Relaxed structures from a DFT study of the midpoint of the slip by 1/6[11-2] on (111) in a random fcc Ir0.75Rh0.25 alloy

They can include metastable forms and reference structures, such as a clean host or a free molecule. Learned potentials proposed many of the starting structures, and made any amorphous part.

The alloy (54 Ir and 18 Rh atoms), relaxed in r2SCAN with the slip held at 50% of its length:
72
Lattice="8.1332 -4.6957 0 0 9.3914 0 -0.6778 0.3913 13.3468" pbc="T T T"
Rh 6.113 -3.53 1.257
Ir 2.03 -1.171 1.279
Ir 4.73 -1.174 1.276
Ir 7.453 -1.174 1.278
Ir 0.686 1.178 1.27
Ir 3.393 1.176 1.28
Rh 6.098 1.177 1.263
Ir 2.037 3.526 1.283
Ir 4.747 3.518 1.275
Rh 7.456 3.513 1.269
Ir 0.677 5.868 1.283
Ir 3.377 5.876 1.264
Ir 4.75 -2.742 3.48
Ir 7.454 -2.747 3.471
Ir 3.396 -0.395 3.466
Ir 6.1 -0.395 3.471
Ir 2.029 1.954 3.477
Rh 4.744 1.963 3.485
Ir 7.46 1.959 3.481
Ir 0.674 4.306 3.471
Ir 3.402 4.303 3.465
Rh 6.1 4.305 3.471
Rh 2.031 6.655 3.474
Ir 0.672 9 3.467
Rh 7.467 -4.297 5.689
Ir 3.389 -1.957 5.688
Ir 6.098 -1.96 5.679
Ir 2.034 0.389 5.674
Ir 4.743 0.382 5.694
Ir 7.454 0.401 5.677
Ir 0.681 2.738 5.683
Ir 3.39 2.742 5.685
Rh 6.1 2.733 5.687
Ir 2.027 5.086 5.69
Rh 4.737 5.087 5.685
Ir 0.671 7.433 5.677
Rh 2.03 -1.166 7.896
Ir 4.744 -1.179 7.895
Rh 7.459 -1.182 7.9
Ir 0.677 1.18 7.904
Ir 3.392 1.181 7.896
Ir 6.104 1.173 7.903
Ir 2.04 3.524 7.879
Ir 4.743 3.521 7.907
Rh 7.452 3.524 7.899
Ir 0.678 5.874 7.898
Ir 3.385 5.868 7.899
Ir 6.098 5.865 7.901
Ir 7.456 -2.751 10.114
Ir 4.75 -2.739 10.108
Ir 0.68 -0.393 10.101
Ir 3.385 -0.397 10.114
Ir 6.094 -0.39 10.106
Rh 2.028 1.95 10.102
Ir 4.745 1.954 10.113
Ir 7.459 1.963 10.106
Rh 0.677 4.311 10.109
Rh 3.393 4.307 10.105
Ir 6.109 4.301 10.117
Ir 2.029 6.664 10.103
Rh 7.456 -4.289 12.309
Ir 6.106 -1.949 12.304
Rh 2.026 0.399 12.322
Ir 4.739 0.389 12.29
Ir 7.455 0.396 12.316
Ir 0.685 2.747 12.304
Ir 3.39 2.749 12.318
Ir 6.092 2.734 12.294
Ir 2.03 5.082 12.291
Ir 4.745 5.075 12.314
Rh 0.667 7.427 12.324
Ir 3.4 7.424 12.308

The alloy (54 Ir and 18 Rh atoms), relaxed in r2SCAN with the slip held at 50% of its length:
72
Lattice="8.1332 -4.6957 0 0 9.3914 0 0 -0.7826 13.3471" pbc="T T T"
Ir 4.061 5.481 1.148
Rh 6.775 -3.925 1.172
Ir 2.71 -1.564 1.168
Ir 5.412 -1.557 1.165
Ir 1.361 0.776 1.151
Ir 4.061 0.785 1.153
Rh 6.784 0.786 1.169
Ir 0.003 3.129 1.153
Ir 2.714 3.133 1.167
Ir 5.414 3.13 1.158
Ir 1.359 5.483 1.158
Rh 0.01 7.822 1.163
Rh 6.78 3.139 3.443
Ir 4.07 -1.567 3.472
Ir 6.778 -1.563 3.46
Ir 0.003 0.765 3.471
Ir 2.699 0.774 3.477
Rh 5.421 0.797 3.471
Ir 1.354 3.128 3.473
Ir 4.07 3.132 3.479
Ir 0.01 5.488 3.486
Rh 2.713 5.48 3.474
Ir 5.429 5.468 3.484
Ir 1.352 7.821 3.481
Ir 6.777 -3.13 5.662
Ir 2.712 -0.781 5.665
Ir 5.422 -0.789 5.687
Ir 8.131 -0.772 5.664
Ir 1.358 1.568 5.673
Ir 4.068 1.567 5.667
Rh 6.776 1.552 5.679
Ir 2.706 3.911 5.691
Rh 5.418 3.909 5.673
Ir 1.352 6.257 5.663
Ir 4.065 6.26 5.672
Rh 0.006 8.615 5.679
Ir 5.421 -2.353 7.877
Ir 1.355 0.007 7.886
Ir 4.072 0.009 7.879
Ir 6.783 -0.004 7.893
Rh 0.003 2.337 7.883
Ir 2.718 2.35 7.873
Ir 5.42 2.348 7.888
Rh 8.132 2.35 7.883
Ir 1.355 4.699 7.882
Ir 4.06 4.697 7.886
Ir 6.774 4.69 7.889
Rh 2.707 7.055 7.886
Ir 4.066 -1.57 10.103
Ir 6.774 -1.562 10.097
Ir 0.001 0.773 10.098
Rh 2.703 0.776 10.088
Ir 5.425 0.782 10.099
Rh 1.353 3.136 10.107
Rh 4.073 3.132 10.1
Ir 6.782 3.126 10.101
Ir 0.003 5.484 10.097
Ir 2.708 5.485 10.094
Ir 5.429 5.482 10.092
Ir 1.352 7.824 10.094
Ir 6.779 -3.116 12.302
Rh 2.707 -0.786 12.309
Ir 5.417 -0.781 12.304
Ir 8.13 -0.774 12.315
Ir 1.351 1.565 12.314
Ir 4.068 1.566 12.315
Ir 6.769 1.572 12.305
Ir 2.712 3.908 12.306
Ir 5.43 3.912 12.315
Ir 4.073 6.248 12.309
Rh 1.355 6.252 12.306
Rh 0.001 8.62 12.292

The alloy (54 Ir and 18 Rh atoms), relaxed in r2SCAN with the slip held at 50% of its length:
72
Lattice="8.1332 -4.6957 0 0 9.3914 0 0.6778 0.3913 13.3465" pbc="T T T"
Ir 5.418 3.132 1.148
Ir 5.413 -1.559 1.167
Ir 8.136 -1.567 1.156
Ir 1.362 0.784 1.174
Ir 4.064 0.785 1.151
Rh 6.778 0.785 1.157
Ir 2.72 3.128 1.171
Rh 8.132 3.125 1.164
Ir 1.361 5.475 1.155
Ir 4.065 5.476 1.16
Rh 6.774 5.477 1.156
Ir 2.708 7.828 1.165
Ir 8.123 -3.142 3.358
Ir 4.063 -0.781 3.353
Ir 6.779 -0.79 3.36
Ir 2.705 1.56 3.376
Rh 5.439 1.578 3.37
Ir 8.144 1.556 3.351
Ir 1.35 3.915 3.352
Ir 4.078 3.915 3.363
Rh 6.793 3.919 3.354
Rh 2.714 6.269 3.369
Ir 5.425 6.267 3.351
Ir 1.331 8.597 3.365
Ir 4.735 -1.964 5.665
Ir 7.462 -1.946 5.674
Rh 0.675 0.392 5.673
Ir 3.388 0.389 5.668
Ir 6.101 0.381 5.686
Ir 2.037 2.741 5.675
Ir 4.749 2.743 5.669
Rh 7.452 2.724 5.66
Ir 0.678 5.095 5.667
Ir 3.385 5.088 5.689
Rh 6.093 5.091 5.664
Ir 2.038 7.434 5.684
Ir 7.453 -3.529 7.877
Rh 3.386 -1.163 7.88
Ir 6.098 -1.182 7.865
Ir 2.031 1.18 7.882
Ir 4.748 1.183 7.866
Ir 7.459 1.169 7.876
Rh 0.683 3.512 7.875
Ir 3.396 3.523 7.863
Ir 6.101 3.523 7.868
Ir 2.029 5.872 7.864
Ir 4.738 5.872 7.875
Rh 0.679 8.224 7.877
Ir 6.106 -2.737 10.076
Ir 2.032 -0.39 10.082
Ir 4.745 -0.397 10.085
Ir 7.452 -0.391 10.087
Ir 0.679 1.945 10.086
Rh 3.383 1.951 10.083
Ir 6.103 1.956 10.079
Rh 2.03 4.311 10.089
Rh 4.75 4.306 10.079
Ir 7.46 4.301 10.086
Ir 0.68 6.658 10.075
Ir 3.384 6.658 10.085
Ir 4.749 -1.963 12.298
Ir 7.458 -1.944 12.296
Rh 0.682 0.398 12.286
Rh 3.384 0.385 12.302
Ir 6.096 0.394 12.288
Ir 2.028 2.741 12.304
Ir 4.744 2.742 12.301
Ir 7.446 2.745 12.291
Ir 0.679 5.096 12.298
Ir 3.39 5.082 12.294
Ir 6.104 5.085 12.299
Rh 2.031 7.423 12.298

The alloy (54 Ir and 18 Rh atoms), relaxed in r2SCAN with the slip held at 50% of its length:
72
Lattice="8.1332 -4.6957 0 0 9.3914 0 -0.6778 0.3913 13.3472" pbc="T T T"
Rh 6.775 -3.911 1.148
Ir 2.708 -1.562 1.149
Ir 4.064 0.785 1.143
Rh 6.782 0.787 1.143
Ir -0.002 3.125 1.146
Ir 5.421 3.135 1.143
Ir 4.069 5.476 1.144
Ir 5.412 -1.562 1.156
Ir 1.357 0.783 1.154
Ir 2.715 3.129 1.156
Ir 1.358 5.474 1.152
Rh 0.004 7.822 1.151
Rh 6.785 3.906 3.349
Ir 4.065 -0.779 3.353
Ir 6.777 -0.786 3.365
Ir -0.005 1.557 3.362
Ir 2.703 1.564 3.368
Rh 5.43 1.568 3.354
Ir 1.349 3.915 3.354
Ir 4.073 3.913 3.364
Ir 0.011 6.266 3.359
Rh 2.716 6.264 3.358
Ir 5.424 6.258 3.368
Ir 1.348 8.608 3.36
Ir 2.716 0.002 5.54
Ir 0 4.706 5.54
Ir 6.78 -2.353 5.551
Ir 4.059 -2.342 5.572
Rh 0.008 0.014 5.576
Ir 5.422 -0.011 5.568
Ir 4.081 2.341 5.553
Rh 6.767 2.342 5.563
Ir 1.354 2.354 5.57
Ir 2.704 4.693 5.568
Rh 5.421 4.689 5.566
Ir 1.346 7.037 5.552
Rh 2.028 -1.165 7.86
Ir 4.745 -1.172 7.871
Rh 7.467 -1.182 7.866
Ir 0.681 1.184 7.89
Ir 3.379 1.187 7.873
Ir 6.101 1.17 7.884
Ir 2.043 3.524 7.872
Ir 4.741 3.516 7.882
Rh 7.452 3.52 7.867
Ir 0.675 5.872 7.864
Ir 3.389 5.861 7.871
Ir 6.101 5.868 7.872
Ir 4.753 -2.738 10.065
Ir 7.458 -2.748 10.069
Ir 3.389 -0.401 10.068
Ir 6.097 -0.392 10.083
Rh 2.024 1.95 10.076
Ir 4.751 1.954 10.069
Ir 7.46 1.962 10.058
Rh 0.67 4.314 10.077
Rh 3.394 4.307 10.078
Ir 6.105 4.303 10.081
Ir 2.029 6.659 10.068
Ir 0.675 8.999 10.07
Rh 7.459 -4.297 12.273
Ir 6.103 -1.947 12.28
Rh 2.031 0.385 12.287
Ir 4.738 0.392 12.273
Ir 7.457 0.4 12.286
Ir 0.675 2.743 12.288
Ir 3.392 2.743 12.289
Ir 6.091 2.744 12.273
Ir 2.033 5.085 12.28
Ir 4.748 5.085 12.288
Rh 0.674 7.424 12.282
Ir 3.392 7.429 12.283

The alloy (54 Ir and 18 Rh atoms), relaxed in r2SCAN with the slip held at 50% of its length:
72
Lattice="8.1332 -4.6957 0 0 9.3914 0 0 -0.7826 13.3471" pbc="T T T"
Rh 6.774 -3.91 1.132
Ir 2.708 -1.565 1.139
Ir 5.415 -1.561 1.139
Ir 1.355 0.78 1.134
Ir 4.065 0.786 1.134
Rh 6.784 0.789 1.132
Ir 0 3.124 1.132
Ir 2.716 3.126 1.136
Ir 5.419 3.136 1.125
Ir 1.358 5.475 1.133
Ir 4.067 5.478 1.129
Rh 0.001 7.82 1.145
Ir 8.131 -3.136 3.345
Ir 4.069 -0.782 3.344
Ir 1.351 3.913 3.346
Ir 4.073 3.911 3.345
Rh 6.779 3.91 3.339
Rh 2.711 6.264 3.348
Ir 5.424 -3.133 3.354
Ir 1.352 -0.783 3.35
Ir 6.777 -0.785 3.354
Ir 2.705 1.562 3.352
Rh 5.425 1.569 3.35
Ir 0.012 6.266 3.356
Ir 8.132 0.012 5.545
Ir 4.065 -2.35 5.566
Ir 6.777 -2.35 5.559
Rh 0.012 0.009 5.559
Ir 2.708 -0.004 5.555
Ir 5.416 -0.016 5.573
Ir 4.067 2.346 5.558
Rh 6.779 2.344 5.56
Ir 1.356 2.352 5.561
Ir 2.706 4.697 5.566
Rh 5.42 4.694 5.554
Ir 1.353 7.041 5.558
Ir 2.723 3.129 7.74
Ir 6.775 -3.922 7.752
Rh 2.709 -1.557 7.78
Ir 5.415 -1.566 7.756
Rh 8.128 -1.575 7.761
Ir 1.354 0.793 7.757
Ir 4.074 0.796 7.759
Ir 6.78 0.792 7.757
Ir 5.426 3.136 7.752
Ir 1.351 5.475 7.764
Ir 4.066 5.466 7.769
Rh 0 7.825 7.767
Ir 4.068 -1.565 10.089
Ir 6.773 -1.569 10.084
Ir 0.001 0.765 10.053
Rh 2.702 0.771 10.058
Ir 5.426 0.774 10.077
Rh 1.35 3.142 10.07
Rh 4.078 3.137 10.06
Ir 6.783 3.126 10.089
Ir 0.001 5.487 10.058
Ir 2.708 5.496 10.064
Ir 5.433 5.476 10.068
Ir 1.35 7.828 10.088
Ir 6.782 -3.117 12.269
Rh 2.71 -0.789 12.285
Ir 5.417 -0.779 12.266
Ir 1.354 1.571 12.274
Ir 4.068 1.568 12.277
Ir 6.77 1.572 12.267
Ir 0 3.919 12.273
Ir 2.712 3.905 12.261
Ir 5.422 3.913 12.273
Rh 1.351 6.246 12.274
Ir 4.068 6.254 12.271
Rh 0.003 8.616 12.263

The alloy (54 Ir and 18 Rh atoms), relaxed in r2SCAN with the slip held at 50% of its length:
72
Lattice="8.1332 -4.6957 0 0 9.3914 0 0.6778 0.3913 13.3476" pbc="T T T"
Ir 5.412 -1.567 1.127
Ir 8.129 -1.574 1.119
Ir 1.357 0.78 1.121
Ir 4.066 0.784 1.128
Rh 6.787 0.79 1.126
Ir 2.716 3.127 1.125
Ir 5.417 3.132 1.116
Rh 8.14 3.133 1.128
Ir 1.356 5.477 1.123
Ir 4.065 5.478 1.12
Rh 6.776 5.479 1.121
Ir 2.709 7.831 1.126
Ir 8.133 -3.137 3.334
Ir 4.07 -0.783 3.329
Ir 6.779 -0.785 3.339
Ir 2.704 1.561 3.339
Rh 5.426 1.572 3.333
Ir 8.143 1.568 3.343
Ir 1.35 3.914 3.328
Ir 4.075 3.913 3.331
Rh 6.781 3.912 3.326
Rh 2.709 6.262 3.333
Ir 5.426 6.261 3.34
Ir 1.349 8.607 3.334
Ir 6.774 -2.351 5.543
Ir 2.712 -0.001 5.542
Ir 8.134 0.012 5.543
Ir 1.358 2.349 5.547
Ir 4.066 2.349 5.547
Rh 6.775 2.342 5.55
Rh 5.418 4.692 5.549
Ir 1.353 7.041 5.542
Ir 4.069 7.042 5.55
Ir 5.419 -0.008 5.559
Ir 2.706 4.695 5.559
Rh 8.143 4.702 5.554
Ir 2.714 3.131 7.741
Ir 5.423 -1.566 7.756
Rh 8.133 -1.574 7.752
Ir 1.359 0.793 7.764
Ir 4.073 0.793 7.766
Ir 6.787 0.783 7.764
Ir 5.417 3.129 7.77
Rh 8.128 3.131 7.752
Ir 1.358 5.48 7.765
Ir 4.063 5.474 7.763
Ir 6.775 5.473 7.764
Rh 2.705 7.834 7.754
Ir 8.131 -3.139 9.948
Ir 2.712 6.27 9.947
Ir 5.421 6.267 9.949
Ir 1.357 8.611 9.948
Ir 4.056 -0.798 9.963
Ir 6.777 -0.776 9.954
Rh 2.704 1.558 9.963
Ir 5.423 1.559 9.96
Ir 8.144 1.573 9.958
Rh 1.349 3.919 9.976
Rh 4.074 3.914 9.968
Ir 6.79 3.909 9.969
Rh 0.67 0.399 12.242
Ir 4.754 -1.962 12.278
Ir 7.461 -1.947 12.263
Rh 3.387 0.385 12.281
Ir 6.11 0.391 12.268
Ir 2.033 2.747 12.285
Ir 4.743 2.736 12.278
Ir 7.457 2.748 12.272
Ir 0.674 5.097 12.286
Ir 3.38 5.086 12.263
Ir 6.096 5.081 12.271
Rh 2.028 7.423 12.264

The alloy (54 Ir and 18 Rh atoms), relaxed in r2SCAN with the slip held at 50% of its length:
72
Lattice="8.1331 -4.6956 0 0 9.3912 0 -0.6778 0.3913 13.3466" pbc="T T T"
Rh 6.115 -3.526 1.268
Ir 2.03 -1.17 1.29
Ir 4.749 -1.167 1.257
Ir 7.47 -1.165 1.288
Ir 0.684 1.175 1.257
Ir 3.378 1.178 1.289
Ir 6.09 1.171 1.279
Ir 2.027 3.512 1.278
Rh 4.743 3.51 1.268
Ir 7.461 3.531 1.277
Ir 0.665 5.876 1.264
Rh 3.393 5.872 1.27
Rh 7.45 -2.736 3.473
Rh 0.677 -0.389 3.475
Ir 3.395 -0.398 3.465
Ir 6.102 -0.398 3.465
Ir 7.45 1.949 3.473
Rh 2.04 1.961 3.484
Ir 4.748 1.959 3.471
Ir 0.689 4.304 3.471
Ir 3.392 4.31 3.473
Ir 6.087 4.305 3.468
Ir 2.034 6.651 3.478
Ir 4.736 6.651 3.483
Ir 7.457 -4.301 5.685
Ir 3.384 -1.953 5.679
Ir 6.099 -1.96 5.679
Ir 2.031 0.388 5.692
Rh 4.748 0.391 5.674
Ir 7.449 0.384 5.682
Ir 0.678 2.733 5.687
Rh 3.392 2.741 5.681
Ir 6.102 2.74 5.686
Rh 2.028 5.082 5.69
Ir 4.751 5.093 5.683
Ir 0.674 7.433 5.68
Ir 6.101 -3.521 7.901
Rh 4.741 -1.17 7.895
Rh 7.46 -1.165 7.892
Ir 0.681 1.176 7.897
Rh 3.389 1.171 7.902
Ir 6.1 1.181 7.891
Ir 2.033 3.515 7.909
Ir 4.746 3.522 7.893
Ir 7.454 3.525 7.9
Ir 0.674 5.868 7.894
Ir 3.391 5.867 7.902
Ir 2.031 8.211 7.892
Ir 4.747 -2.739 10.105
Ir 7.458 -2.743 10.102
Ir 3.389 -0.396 10.108
Rh 6.099 -0.388 10.109
Ir 2.026 1.957 10.107
Rh 4.74 1.951 10.103
Rh 7.461 1.955 10.09
Ir 0.677 4.307 10.118
Ir 3.39 4.299 10.112
Ir 6.095 4.311 10.111
Ir 2.04 6.658 10.114
Ir 0.675 9 10.117
Ir 3.403 -1.955 12.303
Rh 6.097 -1.954 12.317
Rh 2.035 0.392 12.316
Ir 4.755 0.388 12.301
Ir 7.444 0.401 12.301
Ir 0.678 2.738 12.303
Ir 3.396 2.731 12.301
Rh 6.087 2.747 12.325
Ir 2.029 5.078 12.31
Ir 4.736 5.086 12.299
Ir 7.45 5.085 12.312
Ir 0.681 7.43 12.312

The alloy (54 Ir and 18 Rh atoms), relaxed in r2SCAN with the slip held at 50% of its length:
72
Lattice="8.1331 -4.6956 0 0 9.3912 0 0 -0.7826 13.3469" pbc="T T T"
Ir 4.071 0.784 1.149
Rh 6.779 -3.915 1.157
Ir 2.712 -1.554 1.163
Ir 5.419 -1.555 1.153
Ir 1.357 0.774 1.15
Ir 6.782 0.788 1.164
Ir 0.007 3.124 1.172
Ir 2.704 3.12 1.164
Rh 5.423 3.122 1.171
Ir 1.347 5.491 1.162
Rh 4.064 5.48 1.166
Ir 0.007 7.835 1.159
Ir 4.076 -1.568 3.466
Ir 6.773 -1.575 3.462
Rh 0 0.786 3.466
Rh 2.723 0.793 3.471
Ir 5.423 0.785 3.465
Ir 8.127 0.774 3.487
Ir 1.358 3.13 3.473
Ir 4.073 3.138 3.468
Ir 6.768 3.132 3.473
Ir 2.712 5.468 3.483
Ir 5.412 5.476 3.492
Rh 1.356 7.83 3.467
Ir 6.781 -3.135 5.666
Ir 2.709 -0.786 5.678
Rh 5.425 -0.783 5.667
Ir 8.124 -0.785 5.673
Ir 1.356 1.555 5.667
Rh 4.068 1.564 5.671
Ir 6.779 1.569 5.675
Rh 2.705 3.903 5.683
Ir 5.427 3.923 5.672
Ir 1.353 6.259 5.673
Ir 4.06 6.269 5.664
Ir 0.005 8.61 5.677
Rh 5.419 -2.345 7.887
Ir 1.359 0.005 7.881
Rh 4.068 -0.003 7.888
Ir 6.777 0.004 7.878
Ir 2.713 2.342 7.89
Ir 5.424 2.347 7.877
Ir 8.131 2.349 7.885
Rh 0.006 2.356 7.877
Ir 1.349 4.694 7.886
Ir 4.07 4.695 7.884
Ir 6.781 4.698 7.884
Ir 2.707 7.039 7.878
Ir 4.068 -1.568 10.103
Rh 6.775 -1.557 10.102
Ir 0.001 0.779 10.097
Ir 2.705 0.785 10.093
Rh 5.415 0.779 10.095
Ir 1.359 3.129 10.102
Ir 4.069 3.124 10.101
Ir 6.774 3.136 10.097
Rh 0.004 5.476 10.088
Ir 2.719 5.482 10.097
Ir 5.421 5.476 10.092
Ir 1.353 7.826 10.099
Rh 6.773 -3.129 12.303
Rh 2.715 -0.778 12.301
Ir 5.425 -0.78 12.31
Ir 8.131 -0.788 12.312
Ir 1.344 1.562 12.308
Ir 4.064 1.571 12.313
Rh 6.779 1.57 12.311
Ir 2.709 3.909 12.312
Ir 5.422 3.914 12.295
Ir 8.13 3.905 12.31
Ir 1.36 6.255 12.315
Ir 4.076 6.263 12.303

The alloy (54 Ir and 18 Rh atoms), relaxed in r2SCAN with the slip held at 50% of its length:
72
Lattice="8.1331 -4.6956 0 0 9.3912 0 0.6778 0.3913 13.3469" pbc="T T T"
Ir 5.428 -1.56 1.165
Ir 8.143 -1.562 1.167
Ir 1.353 0.783 1.152
Ir 4.066 0.78 1.16
Ir 6.781 0.78 1.165
Ir 2.703 3.125 1.164
Rh 5.418 3.125 1.159
Ir 8.14 3.141 1.16
Ir 1.349 5.488 1.159
Rh 4.065 5.481 1.152
Rh 6.781 5.471 1.156
Ir 2.712 7.834 1.166
Ir 5.423 1.562 3.346
Ir 4.081 3.922 3.339
Ir 2.714 6.265 3.343
Rh 8.133 -3.128 3.365
Ir 4.076 -0.793 3.363
Ir 6.776 -0.787 3.35
Rh 2.726 1.58 3.381
Ir 8.125 1.556 3.371
Ir 1.36 3.919 3.37
Ir 6.757 3.908 3.364
Ir 5.407 6.251 3.369
Rh 1.355 8.608 3.36
Rh 4.73 2.736 5.646
Ir 4.753 -1.951 5.677
Ir 7.463 -1.955 5.679
Ir 0.681 0.397 5.685
Ir 3.391 0.385 5.676
Rh 6.096 0.383 5.661
Ir 2.024 2.73 5.674
Ir 7.461 2.743 5.673
Ir 0.668 5.086 5.683
Rh 3.376 5.081 5.662
Ir 6.112 5.096 5.673
Ir 2.036 7.432 5.67
Ir 7.454 -3.522 7.875
Ir 3.384 -1.181 7.865
Rh 6.097 -1.168 7.879
Ir 2.036 1.177 7.872
Rh 4.75 1.174 7.877
Ir 7.451 1.18 7.869
Rh 0.688 3.535 7.871
Ir 3.394 3.516 7.876
Ir 6.099 3.519 7.865
Ir 2.028 5.87 7.872
Ir 4.745 5.863 7.871
Ir 0.674 8.217 7.87
Ir 6.1 -2.741 10.079
Ir 2.033 -0.391 10.085
Ir 4.744 -0.395 10.089
Rh 7.45 -0.384 10.089
Ir 0.679 1.954 10.083
Ir 3.383 1.96 10.078
Rh 6.093 1.954 10.082
Ir 2.035 4.302 10.088
Ir 4.748 4.298 10.083
Ir 7.454 4.313 10.082
Rh 0.68 6.648 10.076
Ir 3.396 6.654 10.079
Ir 4.753 -1.95 12.294
Rh 7.452 -1.96 12.3
Ir 0.674 0.382 12.295
Rh 3.394 0.395 12.295
Ir 6.102 0.396 12.302
Ir 2.025 2.738 12.3
Ir 4.738 2.742 12.301
Rh 7.457 2.738 12.299
Ir 0.675 5.085 12.301
Ir 3.386 5.085 12.295
Ir 6.099 5.083 12.281
Ir 2.038 7.434 12.3

The alloy (54 Ir and 18 Rh atoms), relaxed in r2SCAN with the slip held at 50% of its length:
72
Lattice="8.1331 -4.6956 0 0 9.3912 0 -0.6778 0.3913 13.3467" pbc="T T T"
Ir 1.358 0.785 1.138
Ir 4.069 0.782 1.146
Ir 2.706 3.126 1.148
Ir 1.35 5.485 1.146
Rh 4.065 5.482 1.15
Ir 0.003 7.833 1.147
Ir 2.711 -1.559 1.156
Ir 5.422 -1.559 1.153
Ir 6.779 0.777 1.156
Ir 0.009 3.135 1.152
Rh 5.42 3.125 1.153
Rh 6.781 5.473 1.151
Ir 4.075 3.911 3.349
Ir 4.07 -0.783 3.37
Ir 6.777 -0.785 3.354
Rh 0.002 1.567 3.354
Rh 2.723 1.57 3.365
Ir 5.425 1.562 3.353
Ir 1.361 3.911 3.362
Ir 6.765 3.913 3.364
Ir -0.005 6.257 3.368
Ir 2.713 6.261 3.359
Ir 5.411 6.263 3.37
Rh 1.35 8.608 3.351
Ir 6.776 -2.353 5.548
Ir 0.002 0.001 5.558
Ir 2.698 -0.005 5.559
Rh 5.416 0.009 5.574
Ir 1.352 2.336 5.571
Ir 6.788 2.349 5.556
Rh 4.061 2.354 5.561
Ir 0 4.689 5.552
Rh 2.71 4.69 5.562
Ir 5.43 4.7 5.558
Ir 1.36 7.046 5.553
Ir 4.066 7.042 5.556
Rh 4.744 -1.172 7.873
Rh 7.456 -1.16 7.854
Ir 0.671 1.179 7.876
Rh 3.402 1.162 7.861
Ir 6.1 1.187 7.874
Ir 2.042 3.51 7.874
Ir 4.751 3.525 7.87
Ir 7.457 3.519 7.879
Ir 0.673 5.87 7.867
Ir 3.389 5.87 7.879
Ir 6.092 5.869 7.879
Ir 2.025 8.213 7.872
Ir 4.745 -2.737 10.067
Ir 7.455 -2.74 10.068
Ir 0.68 -0.392 10.07
Ir 3.389 -0.392 10.083
Rh 6.09 -0.383 10.08
Ir 2.025 1.959 10.071
Rh 4.733 1.954 10.066
Rh 7.459 1.951 10.068
Ir 0.68 4.3 10.072
Ir 3.394 4.298 10.069
Ir 6.1 4.31 10.072
Ir 2.044 6.653 10.071
Ir 3.398 -1.954 12.282
Rh 6.097 -1.96 12.284
Rh 2.037 0.392 12.279
Ir 4.745 0.397 12.29
Ir 7.45 0.393 12.284
Ir 0.666 2.74 12.283
Ir 3.383 2.742 12.282
Rh 6.1 2.741 12.288
Ir 2.031 5.082 12.279
Ir 4.746 5.083 12.271
Ir 7.454 5.081 12.281
Ir 0.685 7.433 12.286

The alloy (54 Ir and 18 Rh atoms), relaxed in r2SCAN with the slip held at 50% of its length:
72
Lattice="8.1331 -4.6956 0 0 9.3912 0 0 -0.7826 13.3471" pbc="T T T"
Rh 6.781 -3.921 1.133
Ir 2.712 -1.558 1.14
Ir 5.421 -1.559 1.137
Ir 1.355 0.785 1.126
Ir 4.069 0.783 1.134
Ir 6.778 0.778 1.134
Ir 0.008 3.136 1.142
Ir 2.707 3.126 1.13
Rh 5.419 3.125 1.141
Ir 1.35 5.487 1.129
Rh 4.067 5.481 1.137
Ir 0.005 7.83 1.138
Rh 1.351 -0.785 3.348
Ir 4.069 -0.786 3.349
Ir 6.778 -0.788 3.346
Rh 0.001 1.567 3.347
Ir 5.425 1.565 3.343
Ir 1.361 3.91 3.344
Ir 4.074 3.917 3.342
Ir 6.769 3.914 3.35
Ir 2.712 6.264 3.349
Ir 5.416 -3.129 3.36
Rh 2.718 1.571 3.354
Ir 8.127 1.557 3.352
Rh 4.067 2.354 5.548
Rh 2.707 4.694 5.549
Ir 6.779 -2.351 5.558
Ir 4.065 -2.344 5.565
Ir -0.001 0.003 5.564
Ir 2.708 -0.007 5.562
Rh 5.425 0.004 5.551
Ir 8.128 -0.009 5.558
Ir 1.356 2.34 5.567
Ir 6.778 2.35 5.558
Ir 5.428 4.699 5.564
Ir 1.352 7.041 5.559
Ir 6.78 0.78 7.745
Ir 1.356 5.475 7.747
Ir 6.779 -3.905 7.767
Ir 2.709 -1.558 7.754
Rh 5.414 -1.56 7.773
Ir 1.354 0.792 7.759
Rh 4.063 0.776 7.758
Rh 0.012 3.138 7.763
Ir 2.711 3.138 7.755
Ir 5.417 3.115 7.751
Ir 4.071 5.471 7.76
Ir 0.004 7.823 7.769
Rh 0.005 5.481 10.046
Ir 4.062 -1.563 10.081
Rh 6.775 -1.564 10.086
Ir 0.006 0.788 10.07
Ir 2.707 0.778 10.079
Rh 5.416 0.778 10.057
Ir 1.365 3.127 10.085
Ir 4.071 3.117 10.07
Ir 6.772 3.132 10.068
Ir 2.715 5.48 10.073
Ir 5.417 5.486 10.062
Ir 1.351 7.829 10.079
Rh 6.775 -3.139 12.284
Rh 2.714 -0.784 12.274
Ir 5.423 -0.778 12.275
Ir 8.128 -0.784 12.27
Ir 1.344 1.568 12.272
Ir 4.065 1.57 12.271
Rh 6.779 1.562 12.27
Ir 2.71 3.914 12.269
Ir 5.422 3.91 12.258
Ir 8.131 3.907 12.271
Ir 1.357 6.262 12.273
Ir 4.077 6.265 12.271
